Relaxed structures from a DFT study of these cases:
- (2,4-dimethylpentadienyl)(ethylcyclopentadienyl)ruthenium adsorbed on Si(100)-(2×1), with one H on each dimer atom
- the reaction Si-H* + Ru(EtCp)(dmpd) → Si-Ru(EtCp)* + Hdmpd (Ru(EtCp)(dmpd) = (2,4-dimethylpentadienyl)(ethylcyclopentadienyl)ruthenium) on Si(100)-(2×1), with one H on each dimer atom
- the reaction Si-H* + Ru(EtCp)(dmpd) → Si-Ru(dmpd)* + EtCpH (with further changes of bonds; Ru(EtCp)(dmpd) = (2,4-dimethylpentadienyl)(ethylcyclopentadienyl)ruthenium) on Si(100)-(2×1), with one H on each dimer atom

They can include metastable forms and reference structures, such as a clean host or a free molecule. Learned potentials proposed many of the starting structures, and made any amorphous part.

A slab (C7H34RuSi56), relaxed in r2SCAN+rVV10 with the first 32 atoms held:
98
Lattice="10.8715 0 0 0 10.8715 0 0 0 32.5" pbc="T T F"
H 0.806 0.806 6.006
H 6.239 0.804 6
H 1.912 1.912 6.006
H 7.35 1.914 6
H 3.524 3.524 6.006
H 8.957 3.522 6
H 4.63 4.63 6.006
H 10.068 4.632 6
H 0.804 6.239 6
H 6.242 6.242 6.006
H 7.348 7.348 6.006
H 1.914 7.35 6
H 3.522 8.957 6
H 8.959 8.959 6.006
H 4.632 10.068 6
H 10.066 10.066 6.006
Si 0 0 6.928
Si 5.436 0 6.928
Si 2.718 2.718 6.928
Si 8.154 2.718 6.928
Si 0 5.436 6.928
Si 5.436 5.436 6.928
Si 2.718 8.154 6.928
Si 8.154 8.154 6.928
Si 4.077 1.359 8.287
Si 9.513 1.359 8.287
Si 1.359 4.077 8.287
Si 6.795 4.077 8.287
Si 4.077 6.795 8.287
Si 9.513 6.795 8.287
Si 1.359 9.513 8.287
Si 6.795 9.513 8.287
Si 8.136 0.023 9.641
Si 10.861 2.737 9.641
Si 2.699 5.446 9.641
Si 8.159 5.418 9.639
Si 0.018 8.148 9.639
Si 5.413 8.172 9.641
Si 5.46 2.697 9.653
Si 2.739 10.848 9.653
Si 1.371 1.37 10.942
Si 4.066 4.065 10.941
Si 6.778 6.792 10.934
Si 9.516 9.53 10.935
Si 9.511 4.082 11.045
Si 1.354 6.796 11.045
Si 6.822 1.365 11.082
Si 4.071 9.486 11.082
Si 8.155 8.153 12.236
Si 0.011 0.019 12.261
Si 2.731 2.705 12.3
Si 5.417 5.425 12.261
Si 10.832 5.475 12.421
Si 5.455 10.852 12.44
Si 8.216 2.721 12.478
Si 2.715 8.092 12.478
Si 4.057 1.379 13.714
Si 1.362 4.074 13.679
Si 6.774 4.145 13.689
Si 9.43 6.877 13.745
Si 6.865 9.443 13.705
Si 1.291 9.533 13.689
Si 9.654 1.34 13.798
Si 4.096 6.654 13.797
Si 2.288 0.385 14.894
Si 0.718 2.159 14.935
Si 5.05 3.148 14.894
Si 3.277 4.719 14.934
Si 7.606 5.967 14.925
Si 5.909 7.661 14.924
Si 10.341 8.701 14.925
Si 8.647 10.398 14.924
Ru 1.381 4.055 16.177
H 2.641 0.019 16.3
H 5.417 2.795 16.301
H 7.885 5.63 16.349
H 5.588 8.045 16.334
H 10.678 8.422 16.349
H 8.263 10.718 16.334
H 2.493 2.939 16.46
H 9.323 3.539 16.519
H 1.903 6.985 16.525
C 10.113 4.159 16.931
C 1.281 6.195 16.934
H 9.866 5.205 16.976
H 0.235 6.441 16.974
H 10.053 1.613 17.644
H 3.826 6.246 17.648
C 0.071 3.551 17.904
C 1.886 5.362 17.907
C 10.649 2.154 18.381
C 1.264 4.17 18.386
C 3.283 5.651 18.384
H 0.688 1.588 18.579
H 3.847 4.738 18.58
H 1.865 3.567 19.06
H 10.064 2.2 19.305
H 3.24 6.235 19.309

A slab (C7H34RuSi56), relaxed in r2SCAN+rVV10 with the first 32 atoms held:
98
Lattice="10.8715 0 0 0 10.8715 0 0 0 32.5" pbc="T T F"
H 0.806 0.806 6.006
H 6.239 0.804 6
H 1.912 1.912 6.006
H 7.35 1.914 6
H 3.524 3.524 6.006
H 8.957 3.522 6
H 4.63 4.63 6.006
H 10.068 4.632 6
H 0.804 6.239 6
H 6.242 6.242 6.006
H 7.348 7.348 6.006
H 1.914 7.35 6
H 3.522 8.957 6
H 8.959 8.959 6.006
H 4.632 10.068 6
H 10.066 10.066 6.006
Si 0 0 6.928
Si 5.436 0 6.928
Si 2.718 2.718 6.928
Si 8.154 2.718 6.928
Si 0 5.436 6.928
Si 5.436 5.436 6.928
Si 2.718 8.154 6.928
Si 8.154 8.154 6.928
Si 4.077 1.359 8.287
Si 9.513 1.359 8.287
Si 1.359 4.077 8.287
Si 6.795 4.077 8.287
Si 4.077 6.795 8.287
Si 9.513 6.795 8.287
Si 1.359 9.513 8.287
Si 6.795 9.513 8.287
Si 5.459 2.7 9.641
Si 10.854 2.724 9.639
Si 8.172 5.426 9.641
Si 2.713 5.453 9.639
Si 0.011 8.135 9.641
Si 2.736 10.849 9.641
Si 8.133 0.024 9.653
Si 5.412 8.175 9.653
Si 1.356 1.342 10.934
Si 4.094 4.08 10.935
Si 6.806 6.806 10.942
Si 9.501 9.501 10.941
Si 9.518 4.076 11.045
Si 1.361 6.789 11.045
Si 6.801 1.386 11.082
Si 4.05 9.507 11.082
Si 2.717 2.719 12.235
Si 5.455 5.446 12.263
Si 8.141 8.167 12.3
Si 10.861 10.852 12.26
Si 5.416 0.019 12.439
Si 0.039 5.396 12.421
Si 8.157 2.78 12.478
Si 2.656 8.15 12.479
Si 9.581 1.338 13.687
Si 4.007 1.429 13.704
Si 1.441 3.994 13.744
Si 4.097 6.727 13.691
Si 9.512 6.8 13.679
Si 6.815 9.493 13.713
Si 6.777 4.217 13.799
Si 1.218 9.532 13.797
Si 2.225 0.473 14.924
Si 0.531 2.17 14.924
Si 4.962 3.21 14.923
Si 3.266 4.903 14.925
Si 7.597 6.154 14.933
Si 5.823 7.724 14.894
Si 10.155 8.715 14.937
Si 8.583 10.487 14.894
Ru 9.492 6.815 16.177
H 2.609 0.152 16.333
H 0.191 2.449 16.347
H 5.281 2.825 16.334
H 2.986 5.236 16.349
H 5.459 8.076 16.301
H 8.229 10.855 16.299
H 8.957 3.892 16.499
H 1.555 7.316 16.53
H 8.373 7.926 16.462
C 9.583 4.675 16.916
C 0.761 6.698 16.936
H 10.627 4.421 16.957
H 1.002 5.651 16.973
H 7.037 4.629 17.625
H 0.825 9.241 17.667
C 8.98 5.502 17.895
C 10.804 7.303 17.912
C 7.58 5.216 18.367
C 9.606 6.688 18.385
C 0.234 8.693 18.402
H 7.02 6.13 18.566
H 10.198 9.26 18.614
H 9.006 7.288 19.062
H 7.618 4.625 19.287
H 0.826 8.635 19.32

A slab (C7H34RuSi56), relaxed in r2SCAN+rVV10 with the first 32 atoms held:
98
Lattice="10.8715 0 0 0 10.8715 0 0 0 32.5" pbc="T T F"
H 0.806 0.806 6.006
H 6.239 0.804 6
H 1.912 1.912 6.006
H 7.35 1.914 6
H 3.524 3.524 6.006
H 8.957 3.522 6
H 4.63 4.63 6.006
H 10.068 4.632 6
H 0.804 6.239 6
H 6.242 6.242 6.006
H 7.348 7.348 6.006
H 1.914 7.35 6
H 3.522 8.957 6
H 8.959 8.959 6.006
H 4.632 10.068 6
H 10.066 10.066 6.006
Si 0 0 6.928
Si 5.436 0 6.928
Si 2.718 2.718 6.928
Si 8.154 2.718 6.928
Si 0 5.436 6.928
Si 5.436 5.436 6.928
Si 2.718 8.154 6.928
Si 8.154 8.154 6.928
Si 4.077 1.359 8.287
Si 9.513 1.359 8.287
Si 1.359 4.077 8.287
Si 6.795 4.077 8.287
Si 4.077 6.795 8.287
Si 9.513 6.795 8.287
Si 1.359 9.513 8.287
Si 6.795 9.513 8.287
Si 5.464 2.696 9.638
Si 10.851 2.732 9.644
Si 8.173 5.426 9.644
Si 2.702 5.455 9.639
Si 0.007 8.135 9.641
Si 5.417 8.174 9.649
Si 2.74 10.848 9.639
Si 8.136 0.021 9.652
Si 1.357 1.342 10.925
Si 4.093 4.079 10.917
Si 6.806 6.807 10.942
Si 9.499 9.499 10.945
Si 6.809 1.381 11.08
Si 9.514 4.084 11.063
Si 1.341 6.782 11.052
Si 4.069 9.513 11.076
Si 2.729 2.712 12.217
Si 5.447 5.442 12.247
Si 8.137 8.165 12.307
Si 10.866 10.854 12.254
Si 2.671 8.145 12.438
Si 5.442 0.016 12.451
Si 8.158 2.77 12.484
Si 0.015 5.41 12.468
Si 9.595 1.335 13.7
Si 4.022 1.434 13.697
Si 1.453 3.982 13.719
Si 4.087 6.727 13.664
Si 9.464 6.817 13.736
Si 6.837 9.491 13.741
Si 6.75 4.202 13.782
Si 1.258 9.524 13.751
Si 2.258 0.448 14.9
Si 0.578 2.145 14.906
Si 4.937 3.228 14.933
Si 3.237 4.931 14.92
Si 5.794 7.72 14.885
Si 8.648 10.458 14.909
Si 7.532 6.115 14.956
Si 10.261 8.703 14.954
H 9.147 3.496 16.103
H 8.212 8.158 16.085
Ru 9.284 6.985 16.237
H 2.632 0.12 16.31
H 0.298 2.441 16.337
H 5.272 2.843 16.339
H 0.454 4.695 16.317
H 2.89 5.315 16.32
H 5.406 8.07 16.286
H 8.302 10.827 16.319
C -0.001 5.42 16.976
C 8.933 3.802 17.127
H 7.85 3.854 17.244
C 9.59 5.119 17.452
H 0.698 6.038 17.514
H 9.318 3.018 17.785
C 10.18 8.097 17.984
H 10.154 9.18 18.03
H 0.289 7.672 18.119
C 8.769 6.051 18.181
C 8.999 7.437 18.396
H 7.785 5.692 18.463
H 7.865 9.253 18.522
H 6.891 7.791 18.739
C 7.858 8.249 18.946
H 7.974 8.344 20.029

A slab (C14H44RuSi56), relaxed in r2SCAN+rVV10 with the first 32 atoms held:
115
Lattice="10.8715 0 0 0 10.8715 0 0 0 32.5" pbc="T T F"
H 0.806 0.806 6.005
H 6.239 0.804 6
H 1.912 1.912 6.005
H 7.35 1.914 6
H 3.524 3.524 6.005
H 8.957 3.522 6
H 4.63 4.63 6.005
H 10.068 4.632 6
H 0.804 6.239 6
H 6.242 6.242 6.005
H 7.348 7.348 6.005
H 1.914 7.35 6
H 3.522 8.957 6
H 8.959 8.959 6.005
H 4.632 10.068 6
H 10.066 10.066 6.005
Si 0 0 6.928
Si 5.436 0 6.928
Si 2.718 2.718 6.928
Si 8.154 2.718 6.928
Si 0 5.436 6.928
Si 5.436 5.436 6.928
Si 2.718 8.154 6.928
Si 8.154 8.154 6.928
Si 4.077 1.359 8.287
Si 9.513 1.359 8.287
Si 1.359 4.077 8.287
Si 6.795 4.077 8.287
Si 4.077 6.795 8.287
Si 9.513 6.795 8.287
Si 1.359 9.513 8.287
Si 6.795 9.513 8.287
Si 8.129 0.024 9.644
Si 5.464 2.69 9.645
Si 10.845 2.742 9.643
Si 8.174 5.411 9.647
Si 2.697 5.456 9.64
Si 0.023 8.132 9.64
Si 5.414 8.18 9.641
Si 2.739 10.852 9.647
Si 1.348 1.359 10.922
Si 4.079 4.073 10.913
Si 6.795 6.801 10.919
Si 9.513 9.515 10.914
Si 6.798 1.356 11.094
Si 9.497 4.059 11.087
Si 1.36 6.793 11.072
Si 4.095 9.528 11.082
Si 10.85 0.009 12.241
Si 2.722 2.712 12.228
Si 5.435 5.437 12.227
Si 8.159 8.161 12.234
Si 8.156 2.692 12.517
Si 10.862 5.426 12.458
Si 2.729 8.164 12.451
Si 5.461 10.868 12.513
Si 4.009 1.446 13.738
Si 1.416 3.996 13.694
Si 6.704 4.147 13.73
Si 4.147 6.737 13.699
Si 9.445 6.864 13.699
Si 1.297 9.589 13.682
Si 9.553 1.22 13.791
Si 6.926 9.443 13.763
Si 2.209 0.499 14.921
Si 0.511 2.201 14.922
Si 4.865 3.291 14.941
Si 3.172 4.975 14.902
Si 7.649 5.942 14.918
Si 5.945 7.644 14.922
Si 10.41 8.638 14.898
Si 8.673 10.316 15.163
H 6.008 10.842 15.795
H 6.87 1.579 15.876
H 0.048 8.135 16.21
H 2.556 0.106 16.323
H 0.219 2.594 16.334
H 2.795 5.351 16.3
H 8.029 5.569 16.317
H 5.565 7.994 16.327
C 6.562 0.682 16.403
H 5.166 3.022 16.374
H 9.394 0.439 16.559
H 8.857 2.489 16.884
H 8.735 7.741 17.268
Ru 8.242 10.732 17.529
H 4.963 9.86 17.644
C 6.198 0.766 17.769
C 8.669 1.951 17.825
C 8.682 8.525 18.008
H 10.78 9.295 18.079
H 4.14 0.46 18.152
C 5.07 10.759 18.249
H 9.602 2.04 18.389
H 8.173 4.676 18.38
C 9.767 9.348 18.443
C 6.362 2.029 18.517
C 7.546 2.64 18.53
H 6.548 8.495 18.603
H 0.592 0.914 18.671
C 7.53 8.927 18.707
H 5.48 2.451 18.994
C 7.8 3.979 19.138
H 5.164 10.479 19.301
C 9.306 10.222 19.468
H 6.9 4.406 19.583
C 7.907 9.99 19.604
C 0.653 0.547 19.698
H 1.252 10.505 19.688
H 8.578 3.919 19.906
C 10.139 0.291 20.279
H 1.189 1.288 20.292
H 7.256 10.504 20.295
H 9.595 1.232 20.404
H 10.239 10.742 21.286
